Relaxed crystal structures

Li3FeF6 (R-3), relaxed in r2SCAN+U:
{"group": "R-3", "cell": {"a": 8.477, "c": 10.007}, "sites": [["Fe", "3a", 0, 0, 0], ["Fe", "3b", 0, 0, 0.5], ["Li", "18f", 0.9601, 0.2281, 0.2885], ["F", "18f", 0.8202, 0.7991, 0.105], ["F", "18f", 0.1703, 0.1865, 0.3805]]}

LiAg2FeF6 (Fm-3m), relaxed in HSE06:
{"group": "Fm-3m", "cell": {"a": 7.885}, "sites": [["Ag", "8c", 0.25, 0.25, 0.25], ["Li", "4a", 0, 0, 0], ["Fe", "4b", 0.5, 0.5, 0.5], ["F", "24e", 0.2552, 0, 0]]}

Li3FeF6 (P-31c), relaxed in r2SCAN+U:
{"group": "P-31c", "cell": {"a": 5.019, "c": 9.443}, "sites": [["Fe", "2c", "1/3", "2/3", 0.25], ["Li", "2a", 0, 0, 0.25], ["Li", "4f", "1/3", "2/3", 0.9473], ["F", "12i", 0.0253, 0.3521, 0.1301]]}

Li3FeF6 (C2), relaxed in r2SCAN+U:
{"group": "C2", "cell": {"a": 5.171, "b": 8.703, "c": 5.225, "beta": 115.29}, "sites": [["Fe", "2a", 0, 0, 0], ["Li", "2a", 0, 0.3429, 0], ["Li", "4c", 0.1565, 0.6699, 0.3553], ["F", "4c", 0.7758, 0.0042, 0.2145], ["F", "4c", 0.2474, 0.164, 0.2493], ["F", "4c", 0.2607, 0.8428, 0.2191]]}

Li3FeF6 (C2/m), relaxed in r2SCAN+U:
{"group": "C2/m", "cell": {"a": 4.994, "b": 8.961, "c": 4.858, "beta": 105.34}, "sites": [["Fe", "2a", 0, 0, 0], ["Li", "4g", 0, 0.3265, 0], ["Li", "2d", 0, 0.5, 0.5], ["F", "4i", 0.7268, 0, 0.2249], ["F", "8j", 0.2331, 0.1531, 0.2203]]}

NaLi2FeF6 (P-31c), relaxed in r2SCAN+U:
{"group": "P-31c", "cell": {"a": 5.267, "c": 9.471}, "sites": [["Fe", "2c", "1/3", "2/3", 0.25], ["Na", "2a", 0, 0, 0.25], ["Li", "4f", "1/3", "2/3", 0.9492], ["F", "12i", 0.0304, 0.3826, 0.1271]]}

Li3FeF6 (P21/c), relaxed in r2SCAN+U:
{"group": "P2_1/n", "cell": {"a": 5.017, "b": 5.122, "c": 7.624, "beta": 90.43}, "sites": [["Fe", "2a", 0, 0, 0], ["Li", "2d", 0, 0, 0.5], ["Li", "4e", 0.5006, 0.9644, 0.2336], ["F", "4e", 0.1367, 0.0933, 0.2325], ["F", "4e", 0.6725, 0.178, 0.0562], ["F", "4e", 0.1649, 0.3142, 0.9111]]}
